Relaxed surfaces of CoCuIn2Sn4 (C2/m)

Miller indices refer to the conventional cell with roughly a = 6.3 Å, b = 17.1 Å, c = 6.3 Å, beta = 90.0°. A slab's termination, or an adsorbate's site, needn't be the most stable one. Unless it was free, the lattice is the bulk crystal's, which may come from another functional.

A (021) slab (6 Co, 6 Cu, 12 In and 24 Sn atoms), relaxed in r2SCAN:
48
Lattice="6.3149 0 0 3.083 10.6692 0 0 0 29.3357" pbc="T T F"
Sn 4.666 0.375 7.241
Sn 1.321 0.569 7.753
In 1.398 4.163 7.808
Co 3.154 2.275 8.154
In 4.504 4.496 8.222
Sn 4.547 8.3 8.8
Cu 6.336 6.246 8.877
Sn 7.712 8.63 9.128
Sn 5.115 1.885 9.783
Sn 1.89 2.137 10.315
In 2.242 5.912 10.366
Cu 6.34 4.167 10.479
Co 3.144 8.274 11.188
In 5.13 6.489 11.284
Sn 5.017 10.039 11.308
Sn 8.064 10.357 11.725
Sn 4.568 3.686 12.46
Sn 1.425 3.866 12.759
In 7.434 7.557 12.811
Co 3.144 5.788 12.95
In 4.076 8.239 13.674
Cu 6.272 9.846 13.89
Sn 1.445 1.236 14.124
Sn 4.68 1.399 14.326
Sn 4.792 5.549 15.01
Sn 1.713 5.712 15.211
Cu 6.283 7.771 15.446
In 8.479 9.378 15.662
Co 6.328 1.159 16.386
In 5.121 10.06 16.524
Sn 1.733 3.082 16.577
Sn 4.905 3.262 16.876
Sn 4.491 7.26 17.611
Sn 7.539 7.578 18.027
In 4.343 0.458 18.052
Co 3.096 9.343 18.148
Cu 3.132 2.781 18.857
In 0.915 1.036 18.97
Sn 7.582 4.811 19.021
Sn 4.358 5.063 19.553
Sn 4.843 8.987 20.208
Cu 3.137 0.702 20.459
Sn 8.008 9.317 20.536
In 4.968 2.452 21.114
Co 6.319 4.673 21.181
In 1.76 2.785 21.528
Sn 8.151 6.379 21.583
Sn 4.806 6.573 22.095

A (001) slab (8 Co, 8 Cu, 16 In and 32 Sn atoms), relaxed in r2SCAN:
64
Lattice="9.1704 0 0 4.3485 11.8576 0 0 0 26.9424" pbc="T T F"
Cu 4.349 8.255 7.627
Cu 11.216 9.089 7.618
In 2.446 6.583 8.197
Sn 6.505 9.539 8.326
Sn 10.386 11.467 8.311
Sn 4.254 3.441 8.38
Sn 8.17 5.363 8.378
In 9.616 1.24 8.526
Sn 5.544 6.502 9.147
Sn 9.165 8.489 9.099
Sn 3.393 0.646 9.259
Sn 6.99 2.699 9.284
In 3.714 10.113 9.326
In 1.43 3.884 9.47
Co 3.531 5.287 10.278
Co 9.918 6.308 10.279
Co 7.726 0.495 10.363
Co 5.785 11.285 10.363
In 2.865 7.778 11.103
Sn 6.36 8.944 11.347
Sn 10.127 10.927 11.33
In 0.67 1.791 11.506
Sn 4.164 3.057 11.456
Sn 7.976 5.027 11.457
Sn 9.078 7.988 12.139
Sn 5.246 6.032 12.161
Sn 3.114 0.047 12.296
Sn 6.851 2.051 12.299
In 3.99 10.856 12.29
In 1.854 5.044 12.368
Cu 4.529 8.409 13.396
Cu 11.163 9.338 13.387
Cu 9.015 3.519 13.546
Cu 2.381 2.59 13.555
Sn 6.082 0.023 14.646
In 11.69 6.883 14.574
Sn 6.694 9.876 14.643
In 9.554 1.072 14.653
Sn 4.466 3.939 14.803
Sn 8.299 5.896 14.781
In 12.875 10.137 15.436
Sn 5.569 6.9 15.485
Sn 9.38 8.871 15.487
Sn 3.417 1.001 15.613
Sn 7.185 2.983 15.596
In 10.68 4.149 15.839
Co 7.76 0.642 16.58
Co 5.818 11.433 16.58
Co 3.627 5.62 16.663
Co 10.014 6.641 16.664
In 12.114 8.043 17.473
In 9.831 1.815 17.617
Sn 6.554 9.228 17.658
Sn 10.151 11.281 17.683
Sn 4.379 3.439 17.843
Sn 8 5.426 17.795
In 3.929 10.688 18.417
Sn 3.159 0.46 18.631
Sn 7.04 2.388 18.616
Sn 5.374 6.564 18.565
Sn 9.29 8.487 18.563
In 11.099 5.344 18.746
Cu 2.329 2.839 19.324
Cu 9.196 3.673 19.315

A (130) slab (6 Co, 6 Cu, 12 In and 24 Sn atoms), relaxed in r2SCAN:
48
Lattice="6.3016 0 0 0.1119 12.8 0 0 0 25.7317" pbc="T T F"
In 1.817 3.633 7.147
Sn 4.934 7.383 7.182
Sn 5.26 12.493 7.243
Sn 1.934 11.909 7.311
In 5.051 3.229 7.51
Cu 3.186 1.454 7.783
Sn 1.982 7.097 7.793
Co 0.086 5.409 7.857
Sn 4.826 9.767 9.041
In 1.034 1.301 9.312
Sn 1.771 9.651 9.377
Sn 4.436 5.537 9.554
Co 0.134 11.657 9.564
Cu 3.155 3.128 9.748
In 4.352 0.595 10.033
Sn 1.337 5.121 10.016
In 2.104 11.978 11.34
Sn 4.931 7.592 11.633
Co 0.047 0.957 11.808
Sn 4.872 3.07 11.764
Sn 1.635 7.384 11.863
Cu 3.169 9.564 11.919
In 5.404 11.157 11.908
Sn 1.751 2.851 12.05
Sn 4.588 5.277 13.682
In 1.047 9.77 13.824
Cu 3.282 11.363 13.813
Sn 4.704 0.744 13.869
Co 6.292 7.17 13.923
Sn 1.466 5.058 13.968
Sn 1.408 0.535 14.099
In 4.347 8.95 14.391
Sn 5.001 3.006 15.716
In 1.987 7.532 15.698
Cu 3.184 4.999 15.984
Sn 1.903 2.59 16.177
Co 6.317 9.27 16.167
In 5.305 6.827 16.42
Sn 4.68 11.277 16.355
Sn 1.625 11.161 16.69
Sn 4.357 1.03 17.939
Co 6.253 2.719 17.874
Cu 3.153 6.673 17.949
In 1.288 4.899 18.222
Sn 4.517 9.019 18.421
Sn 1.405 0.744 18.55
Sn 1.191 8.435 18.488
In 4.522 4.494 18.585
